Relaxed crystal structures

Tl3P11 (Cm), relaxed in r2SCAN:
{"group": "Cm", "cell": {"a": 13.005, "b": 9.097, "c": 6.99, "beta": 121.25}, "sites": [["Tl", "2a", 0, 0, 0], ["Tl", "2a", 0.2496, 0, 0.0328], ["Tl", "2a", 0.515, 0, 0.7258], ["P", "2a", 0.1358, 0, 0.5112], ["P", "2a", 0.4893, 0, 0.1186], ["P", "2a", 0.7918, 0, 0.0574], ["P", "4b", 0.042, 0.1961, 0.5323], ["P", "4b", 0.0855, 0.3029, 0.2851], ["P", "4b", 0.2753, 0.3753, 0.5123], ["P", "4b", 0.3426, 0.3161, 0.2874]]}

Tl3P11 (Pbcn), relaxed in r2SCAN:
{"group": "Pbcn", "cell": {"a": 11.011, "b": 13.719, "c": 10.172}, "sites": [["Tl", "4c", 0, 0.7032, 0.25], ["Tl", "8d", 0.2418, 0.4984, 0.58], ["P", "4c", 0, 0.4655, 0.25], ["P", "8d", 0.2249, 0.1425, 0.3117], ["P", "8d", 0.1004, 0.3592, 0.3664], ["P", "8d", 0.0357, 0.1093, 0.3515], ["P", "8d", 0.8042, 0.2785, 0.2919], ["P", "8d", -0.0398, 0.2498, 0.4314]]}

Tl3P11 (Cm), relaxed in HSEsol:
{"group": "Cm", "cell": {"a": 12.853, "b": 9.009, "c": 6.712, "beta": 121.05}, "sites": [["Tl", "2a", 0, 0, 0], ["Tl", "2a", 0.2526, 0, 0.0552], ["Tl", "2a", 0.5137, 0, 0.7246], ["P", "2a", 0.1334, 0, 0.514], ["P", "2a", 0.4865, 0, 0.1214], ["P", "2a", 0.7906, 0, 0.0548], ["P", "4b", 0.041, 0.1951, 0.5467], ["P", "4b", 0.0844, 0.3015, 0.2916], ["P", "4b", 0.2741, 0.3752, 0.5262], ["P", "4b", 0.3415, 0.316, 0.2941]]}
